Relaxed structures from a DFT study of the fcc Rh(111) / fcc Al(111) junction

They can include metastable forms and reference structures, such as a clean host or a free molecule. Learned potentials proposed many of the starting structures, and made any amorphous part.

The stack (Al20Rh20), relaxed in r2SCAN under constraints:
40
Lattice="5.5121 0 0 -2.7561 4.7736 0 0 0 33" pbc="T T F"
Rh 0 1.591 6.5
Rh 2.756 1.591 6.5
Rh -1.378 3.978 6.5
Rh 1.378 3.978 6.5
Rh 1.378 0.796 8.664
Rh 4.134 0.796 8.664
Rh 0 3.182 8.664
Rh 2.756 3.182 8.664
Rh 0.002 0.001 10.796
Rh 2.758 0.001 10.796
Rh -1.376 2.387 10.796
Rh 1.38 2.387 10.796
Rh 0.004 1.593 12.958
Rh 2.76 1.593 12.958
Rh -1.374 3.98 12.958
Rh 1.382 3.98 12.958
Rh 1.382 0.796 15.185
Rh 4.138 0.796 15.185
Rh 0.004 3.183 15.185
Rh 2.76 3.183 15.185
Al 0.003 1.589 17.122
Al 2.759 1.589 17.122
Al -1.375 3.976 17.122
Al 1.381 3.976 17.122
Al 1.381 2.375 19.464
Al 4.137 2.375 19.464
Al 0.003 4.762 19.464
Al 2.759 4.762 19.464
Al 1.381 0.762 21.824
Al 4.137 0.762 21.824
Al 0.003 3.149 21.824
Al 2.759 3.149 21.824
Al 0.003 1.533 24.189
Al 2.759 1.533 24.189
Al -1.375 3.92 24.189
Al 1.381 3.92 24.189
Al 1.381 2.329 26.54
Al 4.137 2.329 26.54
Al 0.003 4.715 26.54
Al 2.759 4.715 26.54

The stack (Al20Rh20), relaxed in r2SCAN under constraints:
40
Lattice="5.5121 0 0 -2.7561 4.7736 0 0 0 33" pbc="T T F"
Rh 0 1.591 6.5
Rh 2.756 1.591 6.5
Rh -1.378 3.978 6.5
Rh 1.378 3.978 6.5
Rh 1.378 0.796 8.664
Rh 4.134 0.796 8.664
Rh 0 3.182 8.664
Rh 2.756 3.182 8.664
Rh -1.374 2.385 10.792
Rh 1.382 2.385 10.792
Rh -2.752 4.772 10.792
Rh 0.004 4.772 10.792
Rh 0.005 1.592 12.953
Rh 2.761 1.592 12.953
Rh -1.373 3.979 12.953
Rh 1.383 3.979 12.953
Rh 0.004 0.006 15.187
Rh 2.76 0.006 15.187
Rh -1.374 2.393 15.187
Rh 1.382 2.393 15.187
Al 0.005 1.6 17.121
Al 2.761 1.6 17.121
Al -1.373 3.986 17.121
Al 1.383 3.986 17.121
Al 1.383 0.812 19.466
Al 4.139 0.812 19.466
Al 0.005 3.199 19.466
Al 2.761 3.199 19.466
Al 0.003 0.036 21.827
Al 2.759 0.036 21.827
Al -1.375 2.423 21.827
Al 1.381 2.423 21.827
Al 0 1.65 24.193
Al 2.756 1.65 24.193
Al -1.378 4.036 24.193
Al 1.378 4.036 24.193
Al 1.378 0.854 26.544
Al 4.134 0.854 26.544
Al 0 3.241 26.544
Al 2.756 3.241 26.544

The stack (Al20Rh20), relaxed in r2SCAN under constraints:
40
Lattice="5.5121 0 0 -2.7561 4.7736 0 0 0 33" pbc="T T F"
Rh 0 1.591 6.5
Rh 2.756 1.591 6.5
Rh -1.378 3.978 6.5
Rh 1.378 3.978 6.5
Rh 1.378 0.796 8.664
Rh 4.134 0.796 8.664
Rh 0 3.182 8.664
Rh 2.756 3.182 8.664
Rh 0.002 0 10.795
Rh 2.758 0 10.795
Rh -1.376 2.386 10.795
Rh 1.38 2.386 10.795
Rh 0.004 1.591 12.956
Rh 2.76 1.591 12.956
Rh -1.374 3.978 12.956
Rh 1.382 3.978 12.956
Rh 1.38 0.794 15.194
Rh 4.136 0.794 15.194
Rh 0.002 3.181 15.194
Rh 2.758 3.181 15.194
Al 0.004 0.002 17.141
Al 2.76 0.002 17.141
Al -1.374 2.389 17.141
Al 1.382 2.389 17.141
Al 0.005 1.604 19.481
Al 2.761 1.604 19.481
Al -1.373 3.99 19.481
Al 1.383 3.99 19.481
Al 1.383 0.829 21.839
Al 4.139 0.829 21.839
Al 0.005 3.216 21.839
Al 2.761 3.216 21.839
Al 0.005 0.058 24.206
Al 2.761 0.058 24.206
Al -1.373 2.445 24.206
Al 1.383 2.445 24.206
Al 0.005 1.65 26.556
Al 2.761 1.65 26.556
Al -1.373 4.036 26.556
Al 1.383 4.036 26.556

The stack (Al20Rh20), relaxed in r2SCAN under constraints:
40
Lattice="5.5121 0 0 -2.7561 4.7736 0 0 0 33" pbc="T T F"
Rh 0 1.591 6.5
Rh 2.756 1.591 6.5
Rh -1.378 3.978 6.5
Rh 1.378 3.978 6.5
Rh 1.378 0.796 8.664
Rh 4.134 0.796 8.664
Rh 0 3.182 8.664
Rh 2.756 3.182 8.664
Rh 0.003 0 10.796
Rh 2.759 0 10.796
Rh -1.375 2.387 10.796
Rh 1.381 2.387 10.796
Rh 0.004 1.592 12.959
Rh 2.76 1.592 12.959
Rh -1.374 3.978 12.959
Rh 1.382 3.978 12.959
Rh 1.382 0.795 15.184
Rh 4.138 0.795 15.184
Rh 0.004 3.182 15.184
Rh 2.76 3.182 15.184
Al 0.005 1.591 17.122
Al 2.761 1.591 17.122
Al -1.373 3.977 17.122
Al 1.383 3.977 17.122
Al -1.363 2.386 19.473
Al 1.393 2.386 19.473
Al -2.741 4.773 19.473
Al 0.015 4.773 19.473
Al 0.017 1.61 21.847
Al 2.773 1.61 21.847
Al -1.361 3.997 21.847
Al 1.395 3.997 21.847
Al 1.395 0.831 24.206
Al 4.151 0.831 24.206
Al 0.016 3.218 24.206
Al 2.773 3.218 24.206
Al 0.016 0.035 26.557
Al 2.773 0.035 26.557
Al -1.362 2.422 26.557
Al 1.395 2.422 26.557

The stack (Al20Rh20), relaxed in r2SCAN under constraints:
40
Lattice="5.5121 0 0 -2.7561 4.7736 0 0 0 33" pbc="T T F"
Rh 0 1.591 6.5
Rh 2.756 1.591 6.5
Rh -1.378 3.978 6.5
Rh 1.378 3.978 6.5
Rh 1.378 0.796 8.664
Rh 4.134 0.796 8.664
Rh 0 3.182 8.664
Rh 2.756 3.182 8.664
Rh -1.374 2.386 10.792
Rh 1.382 2.386 10.792
Rh -2.752 4.772 10.792
Rh 0.004 4.772 10.792
Rh 0.004 1.592 12.952
Rh 2.76 1.592 12.952
Rh -1.374 3.979 12.952
Rh 1.382 3.979 12.952
Rh 0.003 0.006 15.186
Rh 2.759 0.006 15.186
Rh -1.375 2.392 15.186
Rh 1.381 2.392 15.186
Al 0.002 1.597 17.12
Al 2.758 1.597 17.12
Al -1.376 3.984 17.12
Al 1.38 3.983 17.12
Al 1.372 0.804 19.474
Al 4.128 0.804 19.474
Al -0.006 3.19 19.474
Al 2.75 3.19 19.474
Al -0.006 1.581 21.848
Al 2.75 1.581 21.848
Al -1.384 3.968 21.848
Al 1.372 3.968 21.848
Al 1.375 2.36 24.209
Al 4.131 2.36 24.209
Al -0.003 4.747 24.209
Al 2.753 4.747 24.209
Al 1.375 0.769 26.559
Al 4.131 0.769 26.559
Al -0.003 3.156 26.559
Al 2.753 3.156 26.559

The stack (Al20Rh20), relaxed in r2SCAN under constraints:
40
Lattice="5.5121 0 0 -2.7561 4.7736 0 0 0 33" pbc="T T F"
Rh 0 1.591 6.5
Rh 2.756 1.591 6.5
Rh -1.378 3.978 6.5
Rh 1.378 3.978 6.5
Rh 1.378 0.796 8.664
Rh 4.134 0.796 8.664
Rh 0 3.182 8.664
Rh 2.756 3.182 8.664
Rh -1.374 2.385 10.794
Rh 1.382 2.385 10.794
Rh -2.752 4.772 10.794
Rh 0.004 4.772 10.794
Rh 0.005 1.593 12.953
Rh 2.761 1.593 12.953
Rh -1.373 3.98 12.953
Rh 1.383 3.98 12.953
Rh 0.003 0.007 15.19
Rh 2.759 0.007 15.19
Rh -1.375 2.393 15.19
Rh 1.381 2.393 15.19
Al 0.004 1.602 17.119
Al 2.76 1.602 17.119
Al -1.374 3.989 17.119
Al 1.382 3.989 17.119
Al 0.007 0.02 19.464
Al 2.763 0.02 19.464
Al -1.371 2.407 19.464
Al 1.385 2.407 19.464
Al 1.393 0.811 21.824
Al 4.149 0.811 21.824
Al 0.015 3.198 21.824
Al 2.771 3.198 21.824
Al 0.02 1.597 24.187
Al 2.776 1.597 24.187
Al -1.358 3.983 24.187
Al 1.398 3.983 24.187
Al 0.02 0.005 26.537
Al 2.776 0.005 26.537
Al -1.358 2.392 26.537
Al 1.398 2.392 26.537

One of the parted halves (Rh20), relaxed in r2SCAN with the first 8 atoms held:
20
Lattice="5.5121 0 0 -2.7561 4.7736 0 0 0 33" pbc="T T F"
Rh 0 1.591 6.5
Rh 2.756 1.591 6.5
Rh -1.378 3.978 6.5
Rh 1.378 3.978 6.5
Rh 1.378 0.796 8.664
Rh 4.134 0.796 8.664
Rh 0 3.182 8.664
Rh 2.756 3.182 8.664
Rh 0.001 0 10.818
Rh 2.757 0.001 10.818
Rh -1.378 2.387 10.818
Rh 1.379 2.387 10.818
Rh 0 1.592 12.98
Rh 2.758 1.592 12.979
Rh -1.376 3.978 12.979
Rh 1.38 3.979 12.979
Rh 1.378 0.792 15.089
Rh 4.133 0.793 15.091
Rh 0 3.179 15.09
Rh 2.756 3.179 15.091

One of the parted halves (Rh20, net moment 5.8 μB), relaxed in r2SCAN with the first 8 atoms held:
20
Lattice="5.5121 0 0 -2.7561 4.7736 0 0 0 33" pbc="T T F"
Rh 0 1.591 6.5
Rh 2.756 1.591 6.5
Rh -1.378 3.978 6.5
Rh 1.378 3.978 6.5
Rh 1.378 0.796 8.664
Rh 4.134 0.796 8.664
Rh 0 3.182 8.664
Rh 2.756 3.182 8.664
Rh 0 0.001 10.82
Rh 2.757 0.001 10.82
Rh -1.377 2.388 10.82
Rh 1.378 2.388 10.82
Rh 0.001 1.592 12.98
Rh 2.758 1.593 12.98
Rh -1.377 3.979 12.98
Rh 1.379 3.979 12.979
Rh 1.379 0.795 15.094
Rh 4.136 0.795 15.095
Rh 0.002 3.182 15.095
Rh 2.758 3.182 15.095

One of the parted halves (Al20), relaxed in r2SCAN with the first 8 atoms held:
20
Lattice="5.5121 0 0 -2.7561 4.7736 0 0 0 33" pbc="T T F"
Al 0.003 1.533 24.189
Al 2.759 1.533 24.189
Al -1.375 3.92 24.189
Al 1.381 3.92 24.189
Al 1.381 2.329 26.54
Al 4.137 2.329 26.54
Al 0.003 4.715 26.54
Al 2.759 4.715 26.54
Al 0.022 1.532 17.087
Al 2.778 1.532 17.088
Al -1.357 3.918 17.088
Al 1.4 3.919 17.088
Al 1.394 2.33 19.464
Al 4.15 2.33 19.464
Al 0.015 4.717 19.464
Al 2.771 4.717 19.464
Al 1.387 0.738 21.826
Al 4.143 0.738 21.827
Al 0.009 3.125 21.827
Al 2.765 3.125 21.827
